Relaxed structures from a DFT study of the Zr vacancy on Si/Zr-terminated C49 ZrSi2(001)

They can include metastable forms and reference structures, such as a clean host or a free molecule. Learned potentials proposed many of the starting structures, and made any amorphous part.

A slab (Si84Zr41), relaxed in r2SCAN with the first 63 atoms held:
125
Lattice="12.9073 -7.4329 0 0 14.8658 0 0 0 24" pbc="T T F"
Si 7.376 -3.72 6.5
Si 11.063 -3.72 6.5
Si 1.844 -0.768 6.5
Si 5.532 -0.768 6.5
Si 9.22 -0.768 6.5
Zr 0 1.574 6.5
Zr 3.688 1.574 6.5
Zr 7.376 1.574 6.5
Zr 11.063 1.574 6.5
Si 1.844 3.713 6.5
Si 5.532 3.713 6.5
Si 9.219 3.713 6.5
Si 0 6.665 6.5
Si 3.688 6.665 6.5
Si 7.376 6.665 6.5
Si 11.063 6.665 6.5
Zr 1.844 9.007 6.5
Zr 5.532 9.007 6.5
Zr 9.219 9.007 6.5
Si 0 11.146 6.5
Si 3.688 11.146 6.5
Si 9.22 -3.713 8.333
Zr 3.688 -1.574 8.333
Zr 7.376 -1.574 8.333
Zr 11.063 -1.574 8.333
Si 1.844 0.768 8.333
Si 5.532 0.768 8.333
Si 9.22 0.768 8.333
Si 0 3.72 8.333
Si 3.688 3.72 8.333
Si 7.376 3.72 8.333
Si 11.063 3.72 8.333
Zr 1.844 5.859 8.333
Zr 5.532 5.859 8.333
Zr 9.22 5.859 8.333
Si 0 8.201 8.333
Si 3.688 8.201 8.333
Si 7.376 8.201 8.333
Si 11.063 8.201 8.333
Si 1.844 11.153 8.333
Si 5.532 11.153 8.333
Zr 0 13.291 8.333
Si 7.376 -3.72 10.166
Si 11.063 -3.72 10.166
Si 1.844 -0.768 10.166
Si 5.532 -0.768 10.166
Si 9.22 -0.768 10.166
Zr 0 1.574 10.166
Zr 3.688 1.574 10.166
Zr 7.376 1.574 10.166
Zr 11.063 1.574 10.166
Si 1.844 3.713 10.166
Si 5.532 3.713 10.166
Si 9.219 3.713 10.166
Si 0 6.665 10.166
Si 3.688 6.665 10.166
Si 7.376 6.665 10.166
Si 11.063 6.665 10.166
Zr 1.844 9.007 10.166
Zr 5.532 9.007 10.166
Zr 9.219 9.007 10.166
Si 0 11.146 10.166
Si 3.688 11.146 10.166
Si 9.217 -3.728 11.999
Zr 3.686 -1.563 12.007
Zr 7.365 -1.577 12.005
Zr 11.084 -1.55 12.029
Si 12.901 0.731 12.04
Si 1.851 0.78 12.007
Si 5.53 0.788 12.014
Si 9.21 0.796 12.011
Si -0.001 3.718 12.003
Si 3.687 3.701 11.995
Si 7.367 3.721 11.995
Si 11.048 3.712 11.989
Zr 1.872 5.868 12.026
Zr 5.527 5.876 12.012
Zr 9.217 5.883 12.005
Si 7.377 8.219 12.007
Si 11.063 8.22 12.023
Si 1.823 11.122 12.001
Si 5.529 11.126 11.988
Zr 0.004 13.301 12.004
Si 3.688 8.133 12.055
Si 11.049 -3.692 13.687
Si 1.877 3.624 13.717
Si 7.369 -3.734 13.804
Si 1.836 -0.745 13.826
Si 5.516 -0.722 13.828
Si 9.209 -0.73 13.816
Si 7.392 6.708 13.821
Si 11.064 6.704 13.845
Si 3.678 11.187 13.758
Zr 0.014 1.522 13.886
Zr 3.679 1.518 13.894
Zr 11.046 1.525 13.876
Si 5.525 3.728 13.913
Si 9.22 3.723 13.917
Si 12.857 3.686 13.864
Si 0.088 6.668 13.941
Zr 1.826 8.962 13.921
Zr 5.501 8.965 13.907
Zr 9.21 8.985 13.922
Zr 7.368 1.525 13.951
Si 3.645 6.781 14.041
Si 3.442 4.516 15.222
Zr 3.675 -1.609 15.579
Zr 10.992 -1.567 15.579
Zr 7.37 -1.518 15.582
Si 7.378 3.809 15.556
Si 11.068 3.769 15.567
Zr 5.642 5.907 15.571
Zr 9.221 5.9 15.583
Zr 12.888 5.891 15.585
Si 1.696 11.268 15.607
Si 5.663 11.264 15.601
Si 8.99 -3.661 15.678
Si 1.839 0.489 15.809
Si 5.48 0.507 15.819
Si 9.249 0.521 15.791
Si 7.362 8.003 15.81
Si 11.2 -4.519 15.885
Si 12.852 0.446 15.877
Si 11.078 7.946 15.892
Si 3.67 10.04 15.942
